Relaxed point defects in Bi14SO24 (Cm)

Each is one defect in a periodic cell, named by the atoms that it adds and removes. Nearby atoms may have rearranged, and its site needn't be the most stable one. Unless it was free, the lattice is the bulk crystal's, which may come from another functional.

Mn in place of one Bi atom (Bi27MnO48S2, charge +4), loosely relaxed in r2SCAN:
78
Lattice="-0.0126 8.6251 -6.1657 0.0126 8.6251 6.1657 12.3266 0 -0.004" pbc="T T T"
Bi -0.004 8.646 -6.102
Bi 8.768 8.783 -5.463
O 3.324 8.302 -5.399
O 0.594 7.18 -4.43
O 0.198 9.889 -4.302
Bi 10.546 5.829 -4.151
S 4.181 8.345 -4.168
O 5.084 9.492 -4.19
O 4.908 7.053 -4.103
O 8.857 7.262 -3.718
O 9.204 10.013 -3.684
O 8.892 4.489 -3.068
Bi 7.125 5.675 -2.98
O 3.274 8.424 -2.977
Bi 7.362 11.547 -2.963
O 8.88 12.995 -3.026
Bi 0.792 8.355 -2.668
O 11.17 7.376 -2.186
O 5.746 4.15 -2.101
O 11.84 4.268 -2.084
O 5.764 12.902 -2.056
O 12.109 12.633 -1.917
Bi 9.309 8.386 -1.833
Bi 9.707 2.882 -1.657
Bi 3.503 5.682 -1.663
Bi 3.863 11.675 -1.718
Bi 9.677 14.492 -1.585
O 1.525 6.539 -1.269
O 7.749 15.268 -1.178
O 8.037 6.647 -1.094
O 1.623 2.055 -1.011
O 7.732 10.793 -1.008
O 1.597 10.936 -1.004
O 1.547 15.153 -1.039
O 7.801 2.085 -0.912
Mn 0.251 11.769 -0.617
Bi 11.97 5.662 -0.496
Bi 5.891 2.901 -0.397
Bi 5.882 14.348 -0.437
O 11.43 10.74 -0.262
O 3.74 12.993 -0.101
Bi 6.117 8.767 -0.033
O 10.535 1.474 0.084
O 9.853 4.152 0.091
O 3.541 4.464 0.083
O 4.322 10.066 0.111
O 9.582 13.353 0.24
O 4.34 7.386 0.265
O 10.49 16.052 0.304
O 0.581 12.782 0.65
Bi 2.621 8.692 0.651
O 9.729 8.534 0.838
Bi 2.282 14.418 0.811
Bi 2.233 2.945 0.906
O 6.674 4.583 0.898
Bi 8.391 5.823 0.928
Bi 8.413 11.595 0.88
O 0.531 4.209 0.973
O 6.742 12.939 1.085
O 6.668 7.31 1.653
O 6.55 10.013 1.716
Bi 10.85 2.871 1.792
Bi 4.79 5.921 1.94
O 11.396 7.268 2.063
S 10.476 8.431 2.12
Bi 4.749 11.376 2.188
O 2.681 7.225 2.377
O 11.186 9.671 2.441
O 2.893 9.927 2.419
O 2.76 4.342 3.04
Bi 1.19 5.782 3.134
O 2.657 12.876 3.086
O 9.463 8.156 3.206
Bi 1.04 11.495 3.275
Bi 6.884 8.577 3.503
O 5.051 7.276 3.867
O 5.048 10.033 4.041
Bi 3.324 8.646 4.22

Mn in place of one Bi atom (Bi27MnO48S2, charge +2, atomic moments summing to 1.9 μB), loosely relaxed in r2SCAN:
78
Lattice="-0.0126 8.6251 -6.1657 0.0126 8.6251 6.1657 12.3266 0 -0.004" pbc="T T T"
Bi 0.012 8.598 -6.053
O 3.404 8.582 -5.41
Bi 8.789 8.787 -5.389
O 0.563 7.208 -4.404
O 0.235 9.916 -4.289
O 4.996 7.251 -4.161
S 4.21 8.504 -4.162
Bi 10.565 5.851 -4.069
O 5.085 9.683 -4.04
O 8.867 7.279 -3.657
O 9.279 9.976 -3.6
O 8.885 4.522 -3.004
O 3.273 8.471 -2.99
O 8.878 13.038 -2.987
Bi 7.138 5.737 -2.923
Bi 7.335 11.619 -2.919
Bi 0.787 8.447 -2.624
O 11.17 7.366 -2.171
O 5.753 4.19 -2.066
O 11.854 4.316 -2.106
O 12.185 12.628 -2.136
O 5.809 12.989 -2.078
Bi 9.388 8.503 -1.781
Bi 3.488 5.682 -1.672
Bi 3.807 11.604 -1.736
Bi 9.702 2.884 -1.608
Bi 9.671 14.505 -1.528
O 1.764 10.801 -1.285
O 1.552 6.545 -1.181
O 1.446 15.079 -1.06
O 7.749 15.312 -1.096
O 1.65 2.009 -1.016
O 7.977 6.694 -1.047
O 11.532 10.238 -1.025
O 7.733 10.819 -0.973
O 7.786 2.094 -0.93
Mn 0.247 11.518 -0.905
Bi 11.99 5.662 -0.488
Bi 5.882 2.933 -0.378
Bi 5.853 14.357 -0.41
O 3.73 12.964 -0.122
O 3.552 4.422 0.039
Bi 6.14 8.738 0.019
O 10.538 1.481 0.124
O 9.852 4.194 0.093
O 4.359 7.356 0.213
O 4.345 10.048 0.188
O 9.585 13.352 0.265
O 10.479 16.06 0.351
Bi 2.638 8.68 0.645
O 0.539 12.432 0.578
Bi 2.026 14.072 0.742
Bi 2.251 2.896 0.876
O 0.52 4.127 0.913
O 6.722 4.526 0.94
Bi 8.395 5.821 0.938
O 9.579 8.553 0.903
Bi 8.398 11.617 0.918
O 6.721 12.934 1.105
O 6.659 7.322 1.707
O 6.568 10.023 1.763
Bi 10.911 2.881 1.862
Bi 4.727 5.941 2.02
O 11.277 7.308 2.103
S 10.408 8.506 2.141
Bi 4.74 11.36 2.183
O 11.181 9.737 2.314
O 2.766 7.247 2.38
O 2.843 9.954 2.433
O 2.84 4.409 3.032
Bi 1.148 5.721 3.116
O 2.634 12.837 3.1
O 9.463 8.351 3.306
Bi 1.02 11.448 3.254
Bi 6.876 8.597 3.553
O 5.046 7.268 3.919
O 5.015 10.024 4.043
Bi 3.298 8.642 4.231

Mn in place of one Bi atom (Bi27MnO48S2, atomic moments summing to 3.8 μB), loosely relaxed in r2SCAN:
78
Lattice="-0.0126 8.6251 -6.1657 0.0126 8.6251 6.1657 12.3266 0 -0.004" pbc="T T T"
Bi 12.278 8.645 -6.12
O 3.499 8.605 -5.415
Bi 8.771 8.743 -5.422
O 0.442 7.256 -4.457
O 0.372 9.967 -4.379
S 4.306 8.555 -4.166
Bi 10.667 5.886 -4.097
O 5.062 7.288 -4.116
O 5.224 9.711 -4.112
Bi 10.934 11.429 -3.899
O 8.948 7.273 -3.646
O 9.177 9.958 -3.614
O 8.895 4.451 -3.014
O 3.381 8.614 -2.995
O 2.599 12.866 -3.038
O 8.917 12.886 -2.97
Bi 7.203 5.727 -2.896
Bi 7.255 11.587 -2.897
Bi 0.747 8.567 -2.64
O 11.221 7.371 -2.171
O 5.789 4.181 -2.072
O 11.905 4.35 -2.091
O 11.852 12.889 -2.117
O 5.798 12.998 -2.089
O 11.431 10.243 -1.908
Bi 9.504 8.643 -1.823
Bi 3.515 5.711 -1.642
Bi 3.612 11.468 -1.631
Bi 9.724 2.892 -1.546
Bi 9.693 14.423 -1.542
O 1.599 6.537 -1.095
O 1.596 15.154 -1.093
O 7.723 15.24 -1.105
O 1.567 2.051 -1.034
O 7.859 6.63 -0.992
O 1.729 10.554 -0.98
O 7.771 10.771 -0.968
O 7.796 2.087 -0.904
Mn 0.141 11.585 -0.889
Bi 12.015 5.663 -0.45
Bi 5.867 2.925 -0.376
Bi 5.84 14.307 -0.413
O 3.696 12.876 -0.057
O 9.829 4.293 0.039
O 3.605 4.411 0.037
Bi 6.178 8.664 0.04
O 10.494 1.392 0.173
O 4.391 7.29 0.192
O 4.372 9.972 0.224
O 9.633 13.276 0.234
O 10.455 15.986 0.28
Bi 2.628 8.653 0.643
O 0.593 12.694 0.564
Bi 2.091 14.179 0.764
Bi 2.226 2.9 0.875
Bi 8.411 5.753 0.918
O 9.557 8.585 0.859
Bi 8.402 11.588 0.944
O 0.563 4.202 0.984
O 6.734 4.46 0.995
O 6.705 12.858 1.077
O 6.593 7.296 1.765
O 6.598 9.99 1.78
Bi 4.723 5.938 2.058
O 11.226 7.371 2.124
S 10.401 8.596 2.091
O 11.234 9.805 2.121
Bi 4.741 11.344 2.17
O 2.841 7.24 2.408
O 2.812 9.96 2.431
O 2.684 12.838 3.119
Bi 1.054 5.692 3.159
Bi 1.04 11.497 3.204
O 9.486 8.587 3.276
Bi 6.851 8.593 3.589
O 5.033 7.249 3.986
O 5.019 9.992 4.026
Bi 3.26 8.596 4.226

Mn in place of one Bi atom (Bi27MnO48S2, charge -2, atomic moments summing to 3.9 μB), loosely relaxed in r2SCAN:
78
Lattice="-0.0126 8.6251 -6.1657 0.0126 8.6251 6.1657 12.3266 0 -0.004" pbc="T T T"
Bi 8.732 8.703 -5.497
O 3.542 8.579 -5.422
O 0.341 7.246 -4.51
O 0.459 9.999 -4.42
Bi 10.767 5.87 -4.15
S 4.321 8.634 -4.15
O 5.296 7.523 -4.124
O 5.02 9.93 -4.062
O 8.991 7.248 -3.754
Bi 10.965 11.4 -3.838
O 8.879 9.958 -3.703
O 2.693 4.258 -3.018
O 8.886 4.376 -3.02
O 3.38 8.49 -3.012
O 8.914 12.832 -2.97
Bi 7.208 5.664 -2.939
Bi 7.202 11.572 -2.913
Bi 0.648 8.595 -2.573
O 11.168 9.914 -2.202
O 12.096 12.641 -2.249
O 5.808 4.162 -2.098
O 11.146 7.195 -2.118
O 5.752 13.076 -2.083
O 11.9 4.343 -2.047
Bi 9.419 8.61 -1.939
Bi 9.749 2.922 -1.552
Bi 3.54 5.761 -1.597
Bi 9.703 14.397 -1.575
Bi 3.336 11.663 -1.47
O 7.782 15.215 -1.187
O 1.611 6.546 -1.059
O 1.62 2.091 -1.027
O 7.711 6.524 -0.99
O 7.78 10.751 -0.989
O 1.57 15.053 -1.015
O 7.809 2.087 -0.921
O 1.514 10.064 -0.933
Mn 0.569 11.747 -0.629
Bi 5.867 2.909 -0.396
Bi 11.986 5.696 -0.434
Bi 5.857 14.325 -0.39
Bi 12.28 0.025 0.014
O 3.658 4.42 0.039
O 9.831 4.35 -0.002
Bi 6.11 8.652 0.01
O 3.836 13.023 0.147
O 10.49 1.321 0.208
O 4.351 7.283 0.162
O 4.308 9.986 0.249
O 9.664 13.219 0.179
O 10.467 15.926 0.173
Bi 2.572 8.626 0.655
O 9.621 8.641 0.783
Bi 2.23 2.892 0.872
Bi 8.36 5.743 0.906
Bi 8.429 11.542 0.907
Bi 2.173 14.376 0.944
O 0.601 4.228 1.023
O 6.775 4.361 1.021
O 0.663 12.893 1.006
O 6.739 12.831 1.056
O 6.606 7.32 1.723
O 6.585 9.988 1.747
O 11.446 7.598 1.993
S 10.419 8.656 2.039
Bi 4.628 5.863 2.148
Bi 4.732 11.346 2.138
O 11.034 9.979 2.226
O 2.872 7.243 2.49
O 2.786 9.999 2.45
O 2.823 4.485 3.003
Bi 1.048 5.676 3.173
O 9.492 8.378 3.18
Bi 1.047 11.565 3.177
Bi 6.852 8.561 3.534
O 5.043 7.256 4.021
O 5.025 9.974 4.01
Bi 3.262 8.633 4.231

Mn in place of one Bi atom (Bi27MnO48S2, charge -4, atomic moments summing to 3.8 μB), loosely relaxed in r2SCAN:
78
Lattice="-0.0126 8.6251 -6.1657 0.0126 8.6251 6.1657 12.3266 0 -0.004" pbc="T T T"
Bi 0.074 8.654 -6.069
Bi 8.242 8.739 -5.591
O 3.55 8.513 -5.233
O 0.386 7.349 -4.279
O 0.575 10.016 -4.263
Bi 10.851 11.295 -4.074
O 9.013 7.221 -3.862
S 4.17 8.566 -3.889
O 8.9 10.099 -3.861
O 5.163 7.493 -3.732
O 4.76 9.899 -3.67
O 2.707 4.228 -3.015
Bi 7.259 5.612 -2.971
Bi 7.203 11.554 -2.992
O 3.118 8.347 -2.85
Bi 0.577 8.612 -2.48
O 11.093 9.907 -2.286
O 5.822 4.061 -2.165
Bi 9.389 8.558 -2.07
O 11.929 4.237 -1.951
O 11.122 7.202 -1.995
O 5.728 13.041 -2.034
O 11.423 12.984 -1.985
Bi 9.857 2.831 -1.572
Bi 3.558 5.743 -1.568
Bi 9.724 14.46 -1.619
Bi 3.653 11.521 -1.523
O 7.771 10.764 -1.054
O 7.64 15.288 -1.075
O 1.725 2.108 -1.041
O 1.616 6.461 -1.014
O 7.712 6.461 -1.024
O 7.858 2.057 -0.941
O 1.729 10.684 -0.898
Mn 0.334 12.025 -0.878
O 1.819 15.253 -0.948
Bi 5.917 2.787 -0.395
Bi 12.013 5.651 -0.382
Bi 5.805 14.377 -0.39
O 9.823 4.232 0.021
Bi 6.213 8.607 0.028
O 10.945 15.642 -0.013
O 3.691 4.452 0.115
O 4.393 7.284 0.122
O 3.653 12.923 0.08
O 10.873 1.562 0.156
O 4.415 9.924 0.24
O 9.501 13.361 0.2
Bi 2.645 8.647 0.639
O 9.579 8.685 0.612
Bi 2.27 2.881 0.929
Bi 8.388 5.669 0.91
Bi 8.414 11.561 0.86
O 0.573 13.007 0.932
O 6.751 4.341 0.965
O 6.65 12.771 1.03
Bi 2.211 14.332 0.991
O 0.652 4.214 1.129
O 6.668 7.292 1.738
O 11.487 7.753 1.795
S 10.409 8.751 1.849
O 6.651 9.991 1.76
Bi 10.801 14.49 1.836
O 10.966 10.111 1.996
Bi 4.619 5.781 2.092
Bi 4.843 11.359 2.182
O 2.895 7.245 2.391
O 2.77 9.93 2.43
O 3.011 4.349 2.997
O 9.515 8.467 3.009
O 8.75 4.354 3.058
O 8.889 12.89 3.113
Bi 1.086 11.523 3.2
Bi 1.093 5.42 3.484
Bi 6.866 8.508 3.564
O 5.037 7.213 4.012
O 5.055 9.945 3.983
Bi 3.259 8.551 4.195

Mn in place of one Bi atom (Bi27MnO48S2, charge -3, atomic moments summing to 4.7 μB), relaxed in r2SCAN:
78
Lattice="-0.0126 8.6251 -6.1657 0.0126 8.6251 6.1657 12.3266 0 -0.004" pbc="T T T"
Bi 0.004 8.563 -6.055
Bi 8.803 8.546 -5.48
O 3.438 8.542 -5.387
O 0.351 7.287 -4.313
O 0.446 10.016 -4.298
S 4.243 8.554 -4.133
O 5.129 9.736 -4.139
Bi 11.05 5.803 -4.023
O 5.052 7.318 -4.039
Bi 10.87 11.384 -3.88
O 8.979 7.253 -3.707
O 8.945 9.948 -3.712
O 8.91 4.283 -2.98
Bi 7.299 5.65 -2.959
O 3.321 8.615 -2.968
O 8.924 12.797 -3.01
Bi 7.177 11.573 -2.934
Bi 0.631 8.752 -2.471
O 11.992 12.769 -2.315
O 5.778 4.233 -2.085
O 11.971 4.502 -2.125
O 11.175 7.301 -2.056
O 5.861 13.156 -2.144
O 11.125 10.08 -2.024
Bi 9.389 8.613 -1.925
Bi 3.513 5.741 -1.641
Bi 9.825 14.31 -1.578
Bi 9.725 2.85 -1.524
Bi 3.062 11.803 -1.338
O 1.277 15.242 -1.182
O 1.616 2.058 -1.013
O 7.776 2.065 -1.041
O 1.604 6.539 -0.973
O 7.837 6.527 -0.987
O 7.682 10.747 -0.987
O 7.939 15.121 -1.016
O 1.339 10.457 -0.766
Mn 11.992 11.717 -0.528
Bi 5.845 2.928 -0.427
Bi 11.991 5.734 -0.419
Bi 5.953 14.3 -0.357
O 10.043 12.79 -0.096
O 3.644 4.34 -0.049
O 9.806 4.269 0.046
Bi 6.097 8.644 0.014
O 4.332 7.233 0.098
O 10.521 1.229 0.233
O 10.547 15.806 0.173
O 4.326 9.911 0.343
O 4.323 12.8 0.407
Bi 2.111 14.019 0.515
Bi 2.573 8.629 0.652
O 9.688 8.588 0.752
Bi 2.223 2.891 0.889
O 0.559 4.175 0.912
Bi 8.389 5.734 0.919
Bi 8.502 11.499 0.875
O 6.778 4.385 1.007
O 0.312 12.934 1.125
O 7.046 13.018 1.057
O 6.551 7.285 1.72
O 6.664 9.952 1.753
O 11.742 7.992 1.898
S 10.541 8.843 1.946
O 10.938 10.272 1.954
Bi 4.668 5.896 2.148
Bi 4.668 11.418 2.115
O 2.884 7.297 2.423
O 2.752 10.004 2.467
O 2.674 4.502 2.97
Bi 0.937 5.731 3.025
O 2.739 12.769 3.068
O 9.745 8.542 3.163
Bi 1.042 11.511 3.189
Bi 6.83 8.622 3.532
O 5.03 7.233 3.974
O 5.076 9.882 4.144
Bi 3.258 8.619 4.237

Mn in place of one Bi atom (Bi27MnO48S2, charge -1, atomic moments summing to 4.7 μB), loosely relaxed in r2SCAN:
78
Lattice="-0.0126 8.6251 -6.1657 0.0126 8.6251 6.1657 12.3266 0 -0.004" pbc="T T T"
Bi 12.294 8.626 -6.118
O 3.509 8.656 -5.441
Bi 8.781 8.696 -5.443
O 0.437 7.277 -4.413
O 0.394 9.98 -4.366
S 4.305 8.532 -4.189
O 5.347 9.576 -4.152
Bi 10.764 5.887 -4.069
O 4.919 7.188 -4.125
Bi 10.948 11.455 -3.854
O 8.981 7.264 -3.684
O 9.079 9.97 -3.66
O 8.896 4.425 -3.017
O 3.39 8.699 -3.024
O 8.93 12.858 -2.98
O 2.708 13.008 -3.027
Bi 7.226 5.717 -2.911
Bi 7.247 11.576 -2.915
Bi 0.706 8.639 -2.592
O 11.901 12.847 -2.239
O 5.79 4.19 -2.09
O 11.907 4.387 -2.095
O 11.211 7.333 -2.149
O 5.827 13.053 -2.11
Bi 9.503 8.703 -1.859
O 11.273 10.134 -1.943
Bi 3.535 5.728 -1.626
Bi 3.585 11.485 -1.645
Bi 9.733 2.888 -1.542
Bi 9.709 14.397 -1.541
O 1.617 6.547 -1.068
O 1.741 10.584 -1.052
O 7.753 15.21 -1.064
O 1.638 2.079 -1.049
O 7.787 2.086 -0.952
O 7.738 6.542 -0.962
O 7.805 10.764 -0.978
O 1.418 15.091 -1.028
Mn 0.034 11.634 -0.663
Bi 5.865 2.926 -0.399
Bi 12.022 5.688 -0.446
Bi 5.851 14.311 -0.417
O 9.832 4.298 0.03
O 3.631 4.411 0.036
Bi 6.201 8.628 0.038
O 3.661 12.836 -0.009
O 10.497 1.336 0.137
O 4.394 7.3 0.164
O 4.409 9.977 0.206
O 9.737 13.172 0.18
O 10.499 15.939 0.252
Bi 2.65 8.684 0.602
Bi 2.228 2.892 0.849
O 9.581 8.666 0.826
Bi 2.116 14.234 0.844
Bi 8.391 5.716 0.919
Bi 8.426 11.569 0.936
O 0.573 4.199 0.981
O 6.769 4.368 1.032
O 0.563 12.793 0.957
O 6.72 12.834 1.049
O 6.587 7.29 1.78
O 6.608 9.979 1.784
Bi 4.668 5.935 2.114
O 11.211 7.371 2.062
S 10.382 8.593 2.08
Bi 4.746 11.371 2.113
O 11.212 9.798 2.217
O 2.883 7.314 2.389
O 2.81 10.014 2.388
Bi 1.029 11.566 3.142
O 2.703 12.877 3.107
Bi 1.032 5.686 3.163
O 9.434 8.506 3.233
Bi 6.836 8.597 3.58
O 5.011 7.253 4.017
O 5.003 9.995 3.999
Bi 3.245 8.67 4.196

Mn in place of one Bi atom (Bi27MnO48S2, charge +1, atomic moments summing to 2.9 μB), loosely relaxed in r2SCAN:
78
Lattice="-0.0126 8.6251 -6.1657 0.0126 8.6251 6.1657 12.3266 0 -0.004" pbc="T T T"
Bi 12.299 8.598 -6.109
Bi 8.762 8.732 -5.354
O 3.463 8.772 -5.408
O 0.508 7.24 -4.46
O 0.289 9.946 -4.359
O 4.998 7.291 -4.255
S 4.287 8.585 -4.179
Bi 10.578 5.904 -4.011
O 5.244 9.703 -4.045
O 8.865 7.268 -3.667
O 9.298 9.987 -3.606
O 3.383 8.572 -2.992
O 8.887 4.564 -2.929
Bi 7.152 5.797 -2.857
Bi 7.316 11.608 -2.925
Bi 0.747 8.534 -2.639
O 11.201 7.364 -2.207
O 5.735 4.187 -2.085
O 11.868 4.33 -2.103
O 12.13 12.639 -2.127
O 5.787 12.924 -2.053
Bi 3.499 5.692 -1.669
Bi 9.615 8.852 -1.72
Bi 3.722 11.546 -1.679
Bi 9.687 2.887 -1.592
O 11.467 10.06 -1.514
Bi 9.663 14.462 -1.501
O 1.687 10.73 -1.193
O 1.58 6.55 -1.122
O 1.488 15.128 -1.066
O 7.747 15.265 -1.051
O 1.662 2.03 -1.042
O 7.756 2.081 -0.989
O 7.987 10.793 -0.997
O 7.626 6.603 -0.925
Mn 0.154 11.508 -0.854
Bi 12.006 5.694 -0.5
Bi 5.861 2.911 -0.407
Bi 5.835 14.292 -0.391
O 3.72 12.922 -0.086
O 3.561 4.428 0.037
Bi 6.173 8.612 0.026
O 10.517 1.462 0.144
O 9.84 4.187 0.105
O 4.372 7.32 0.228
O 4.352 10.012 0.174
O 9.603 13.283 0.266
O 10.449 16.044 0.315
Bi 2.643 8.655 0.649
O 0.592 12.568 0.565
Bi 2.053 14.141 0.778
Bi 2.242 2.891 0.857
O 0.515 4.136 0.903
Bi 8.358 5.753 0.945
O 9.586 8.659 0.897
Bi 8.414 11.585 0.957
O 6.653 12.778 1.038
O 6.762 4.367 1.058
O 6.637 7.269 1.745
O 6.576 9.96 1.772
Bi 10.945 2.882 1.875
O 11.358 7.446 2.028
Bi 4.665 5.906 2.076
S 10.415 8.575 2.134
Bi 4.792 11.338 2.129
O 2.774 7.219 2.381
O 11.118 9.846 2.357
O 2.822 9.935 2.431
O 2.797 4.404 3.079
O 2.625 12.878 3.091
O 8.86 4.422 3.158
Bi 1.101 5.702 3.161
Bi 1.032 11.482 3.228
O 9.482 8.316 3.281
Bi 6.851 8.571 3.576
O 5.02 7.226 3.95
O 5.025 9.978 4.031
Bi 3.279 8.637 4.231

Mn in place of one Bi atom (Bi27MnO48S2, charge +3, atomic moments summing to 1 μB), loosely relaxed in r2SCAN:
78
Lattice="-0.0126 8.6251 -6.1657 0.0126 8.6251 6.1657 12.3266 0 -0.004" pbc="T T T"
Bi 0.008 8.646 -6.083
O 3.348 8.384 -5.402
Bi 8.785 8.784 -5.438
O 0.584 7.204 -4.415
O 0.225 9.914 -4.3
S 4.183 8.397 -4.164
O 5.101 9.538 -4.156
Bi 10.56 5.829 -4.143
O 4.904 7.105 -4.083
O 8.863 7.26 -3.706
O 9.236 9.995 -3.66
O 8.896 4.493 -3.052
Bi 7.13 5.681 -2.981
O 3.262 8.488 -2.981
O 8.868 13.004 -3.016
Bi 7.339 11.566 -2.949
Bi 0.793 8.382 -2.65
O 11.17 7.386 -2.165
O 5.747 4.166 -2.086
O 11.847 4.281 -2.093
O 5.765 12.904 -2.058
O 12.18 12.668 -2.002
Bi 9.319 8.412 -1.825
Bi 3.51 5.681 -1.676
Bi 3.803 11.635 -1.719
Bi 9.713 2.89 -1.641
Bi 9.675 14.489 -1.577
O 1.53 6.538 -1.279
O 7.742 15.261 -1.16
O 8.016 6.647 -1.088
O 1.576 15.154 -1.055
O 1.602 2.044 -1.003
O 7.733 10.796 -1.001
O 1.659 10.908 -1.005
O 7.802 2.089 -0.915
Mn 0.248 11.738 -0.672
Bi 11.978 5.665 -0.499
O 11.4 10.66 -0.527
Bi 5.891 2.901 -0.395
Bi 5.869 14.33 -0.43
O 3.731 12.961 -0.102
Bi 6.125 8.745 -0.015
O 10.546 1.482 0.105
O 9.865 4.168 0.099
O 3.534 4.459 0.065
O 4.334 10.045 0.147
O 4.344 7.362 0.233
O 9.587 13.354 0.25
O 10.495 16.056 0.314
Bi 2.626 8.688 0.648
O 0.549 12.765 0.649
O 9.676 8.557 0.84
Bi 2.217 14.316 0.798
Bi 2.237 2.93 0.9
O 6.698 4.542 0.916
Bi 8.389 5.814 0.933
Bi 8.425 11.583 0.883
O 0.53 4.189 0.959
O 6.75 12.922 1.087
O 6.657 7.306 1.668
O 6.569 10.005 1.727
Bi 10.877 2.877 1.831
Bi 4.744 5.92 1.967
O 11.386 7.323 2.039
S 10.442 8.461 2.113
Bi 4.745 11.353 2.18
O 2.732 7.228 2.376
O 11.124 9.716 2.434
O 2.872 9.933 2.424
O 2.801 4.379 3.027
Bi 1.178 5.758 3.144
O 2.664 12.839 3.102
O 9.444 8.158 3.206
Bi 1.036 11.474 3.264
Bi 6.882 8.568 3.518
O 5.05 7.26 3.888
O 5.043 10.02 4.033
Bi 3.318 8.622 4.226
